Computed properties of Fr3RbAu4 (Pmmm)

The starting structure is a guess, made by putting other elements into another crystal's structure, with its cell estimated from like compounds, by learned potentials and a fit to DFT's volumes.

Method
Our DFT code relaxed the cell in r2SCAN, with our DFT code's soft PAW datasets, plane waves to 500 eV, Gaussian smearing of 0.1 eV. A copy was also relaxed with the hybrid HSE06 (our DFT code), PBEsol (our DFT code) and r2SCAN+SOC (our DFT code).

Computing times, on virtual CPUs of a shared AMD EPYC server
Method | k-points | One run
r2SCAN (our DFT code) | 9×6×3 | 2.9 min on 1 CPU
r2SCAN (VASP) | 9×6×3 | not given
PBEsol (our DFT code) | 9×6×3 | 2 min on 1 CPU
r2SCAN+SOC (our DFT code) | 9×6×3 | 60 s on 6 CPUs
TASK (VASP) | 9×6×3 | not given
HSE12+SOC (our DFT code) | 5×4×2 | 8 min on 12 CPUs
HSE06 (our DFT code) | 9×6×3 | 65 s on 12 CPUs
One run is the wall time to compute the 8-atom cell from scratch, at fixed geometry with those k-points, plus any analysis of its bands, orbitals and charges, which differs between methods.

Structure
The crystal is orthorhombic (Pmmm). Its primitive cell in POSCAR format:
Fr3RbAu4
1.0
4.2899 0 0
0 6.0716 0
0 0 12.1056
Rb Au Fr
1 4 3
Direct
0 0 0.5
0.5 0.5 0
0.5 0.5 0.5
0.5 0 0.2611
0.5 0 0.7389
0 0 0
0 0.5 0.2528
0 0.5 0.7472

Properties
Property | r2SCAN | HSE06 | PBEsol | r2SCAN+SOC
Band gap (eV) | 1.00 | 0.96 | 0.47 | 0.96
Formation energy (eV/atom) | −0.305 | −0.200 | −0.109 | −0.254
Volume per atom (Å³) | 39.41 | 42.06 | 36.23 | 38.88
Bulk modulus (GPa) | 14 | n/a | 16 | n/a
Harmonic-mean electron mass (m_e) | 0.242 | 0.244 | 0.183 | n/a
Harmonic-mean hole mass (m_e) | 0.24 | 0.22 | 0.16 | n/a
Shear modulus (GPa) | 8 | n/a | 9 | n/a
Debye temperature from elasticity (K) | 97 | n/a | 99 | n/a
Highest TO phonon at Γ (cm⁻¹) | n/a | 66 | 77 | n/a

In r2SCAN the gap is indirect; the valence edge is mainly Au s. TASK in the program VASP disagrees on the band gap, giving 2.49 eV.

Stability
At 0 K, PBEsol finds no imaginary vibration at the zone centre, though the machine-learned potential PET-MAD-S 1.6 finds a vibration that is very soft or unstable.